Relaxed crystal structures

MgAl2SnN4 (P-421c), relaxed in r2SCAN:
{"group": "P-42_1c", "cell": {"a": 9.179, "c": 9.164}, "sites": [["Mg", "8e", 0.123, 0.1225, 0.1284], ["Sn", "8e", 0.3705, 0.8713, 0.1231], ["Al", "8e", 0.3724, 0.126, 0.8766], ["Al", "8e", 0.1186, 0.8804, 0.3744], ["N", "4c", 0, 0, 0.2686], ["N", "4d", 0, 0.5, 0.2353], ["N", "8e", 0.2597, 0.0079, 0.9922], ["N", "8e", 0.2699, 0.2517, 0.2484], ["N", "8e", 0.4924, 0.2573, 0.9915]]}

MgGa2SnN4 (P-421c), relaxed in r2SCAN:
{"group": "P-42_1c", "cell": {"a": 9.322, "c": 9.297}, "sites": [["Mg", "8e", 0.1235, 0.123, 0.1272], ["Sn", "8e", 0.3705, 0.8725, 0.1225], ["Ga", "8e", 0.3711, 0.1258, 0.8773], ["Ga", "8e", 0.1191, 0.8804, 0.3723], ["N", "4c", 0, 0, 0.261], ["N", "4d", 0, 0.5, 0.2411], ["N", "8e", 0.2563, 0.005, 0.9945], ["N", "8e", 0.2627, 0.2514, 0.2488], ["N", "8e", 0.495, 0.2549, 0.9947]]}

MgAl3SnN5 (I-4), relaxed in r2SCAN:
{"group": "I-4", "cell": {"a": 10.14, "c": 9.098}, "sites": [["Mg", "8g", 0.1451, 0.0482, 0.1274], ["Sn", "8g", 0.2429, 0.7495, 0.1257], ["Al", "8g", 0.1494, 0.0505, 0.621], ["Al", "8g", 0.3549, 0.9508, 0.8716], ["Al", "8g", 0.4519, 0.1445, 0.1227], ["N", "2a", 0, 0, 0], ["N", "2b", 0, 0, 0.5], ["N", "2c", 0, 0.5, 0.25], ["N", "2d", 0, 0.5, 0.75], ["N", "8g", 0.3142, 0.0878, 0.0018], ["N", "8g", 0.2037, 0.8986, 0.2742], ["N", "8g", 0.0848, 0.2094, 0.2532], ["N", "8g", 0.4043, 0.803, 0.9959]]}

ZnAl3SnN5 (I-4), relaxed in r2SCAN:
{"group": "I-4", "cell": {"a": 10.105, "c": 9.055}, "sites": [["Zn", "8g", 0.1441, 0.048, 0.1263], ["Sn", "8g", 0.2442, 0.7504, 0.1254], ["Al", "8g", 0.1481, 0.0498, 0.6224], ["Al", "8g", 0.3544, 0.9505, 0.8723], ["Al", "8g", 0.4516, 0.1447, 0.1235], ["N", "2a", 0, 0, 0], ["N", "2b", 0, 0, 0.5], ["N", "2c", 0, 0.5, 0.25], ["N", "2d", 0, 0.5, 0.75], ["N", "8g", 0.3131, 0.0883, 0.0022], ["N", "8g", 0.2031, 0.8994, 0.273], ["N", "8g", 0.0854, 0.2083, 0.2518], ["N", "8g", 0.4054, 0.8026, 0.995]]}

MgAl2SnN4 (P-421c), relaxed in r2SCAN:
{"group": "P-42_1c", "cell": {"a": 9.17, "c": 9.187}, "sites": [["Mg", "8e", 0.1205, 0.121, 0.1248], ["Sn", "8e", 0.3711, 0.8704, 0.1272], ["Al", "8e", 0.3758, 0.1295, 0.8724], ["Al", "8e", 0.1221, 0.8757, 0.3791], ["N", "2a", 0, 0, 0], ["N", "2b", 0, 0, 0.5], ["N", "4d", 0, 0.5, 0.0149], ["N", "8e", 0.2686, 0.2501, -0.0013], ["N", "8e", 0.2501, -0.0048, 0.2688], ["N", "8e", 0.98, 0.2534, 0.2525]]}

MgGaAlSnN4 (P-421c), relaxed in r2SCAN:
{"group": "P-42_1c", "cell": {"a": 9.24, "c": 9.249}, "sites": [["Mg", "8e", 0.12, 0.1206, 0.1239], ["Sn", "8e", 0.3711, 0.8715, 0.1266], ["Al", "8e", 0.3761, 0.1284, 0.8724], ["Ga", "8e", 0.1229, 0.8745, 0.3775], ["N", "2a", 0, 0, 0], ["N", "2b", 0, 0, 0.5], ["N", "4d", 0, 0.5, 0.0149], ["N", "8e", 0.2654, 0.2467, 0.9959], ["N", "8e", 0.2527, 0.9989, 0.2655], ["N", "8e", 0.9841, 0.2566, 0.2494]]}

MgAl3SnN5 (I-4), relaxed in r2SCAN:
{"group": "I-4", "cell": {"a": 10.152, "c": 9.083}, "sites": [["Mg", "8g", 0.1478, 0.048, 0.1302], ["Sn", "8g", 0.2479, 0.7531, 0.1237], ["Al", "8g", 0.1447, 0.0485, 0.6219], ["Al", "8g", 0.354, 0.9482, 0.8751], ["Al", "8g", 0.4539, 0.1434, 0.1247], ["N", "4e", 0, 0, 0.2724], ["N", "4f", 0, 0.5, 0.0055], ["N", "8g", 0.2094, 0.9044, 0.9865], ["N", "8g", 0.315, 0.0959, 0.2508], ["N", "8g", 0.0876, 0.6994, 0.2584], ["N", "8g", 0.2975, 0.5906, 0.9912]]}

MgAl3SnN5 (P21), relaxed in r2SCAN:
{"group": "P2_1", "cell": {"a": 6.435, "b": 5.172, "c": 14.128, "beta": 96.55}, "sites": [["Al", "2a", 0.0167, 0.5005, 0.0649], ["Al", "2a", 0.5157, 0.5005, 0.0648], ["Mg", "2a", 0.283, 0.9942, 0.1323], ["Sn", "2a", 0.7838, -0.0022, 0.1349], ["Sn", "2a", 0.3179, 0.4987, 0.2715], ["Mg", "2a", 0.818, 0.4933, 0.2728], ["Al", "2a", 0.0849, 0, 0.3416], ["Al", "2a", 0.5856, 0.0005, 0.3414], ["Al", "2a", 0.1175, 0.4942, 0.4707], ["Al", "2a", 0.6179, 0.4954, 0.4711], ["N", "2a", 0.0124, 0.8632, 0.0589], ["N", "2a", 0.5171, 0.8633, 0.059], ["N", "2a", 0.2824, 0.3997, 0.1292], ["N", "2a", 0.7818, 0.3989, 0.1273], ["N", "2a", 0.3193, 0.9005, 0.2783], ["N", "2a", 0.8194, 0.898, 0.2777], ["N", "2a", 0.0873, 0.3639, 0.346], ["N", "2a", 0.5857, 0.3644, 0.3463], ["N", "2a", 0.1163, 0.8697, 0.4686], ["N", "2a", 0.6178, 0.871, 0.4678]]}

MgAl3SnN5 (C2221), relaxed in r2SCAN:
{"group": "C222_1", "cell": {"a": 4.528, "b": 22.792, "c": 4.527}, "sites": [["Mg", "4b", 0, 0.1482, 0.25], ["Al", "4b", 0, 0.5458, 0.25], ["Al", "4b", 0, 0.75, 0.25], ["Al", "4b", 0, 0.9539, 0.25], ["Sn", "4b", 0, 0.3523, 0.25], ["N", "4a", 0.752, 0, 0], ["N", "8c", 0.2488, 0.0914, 0.0017], ["N", "8c", 0.2498, 0.2955, 0.0003]]}
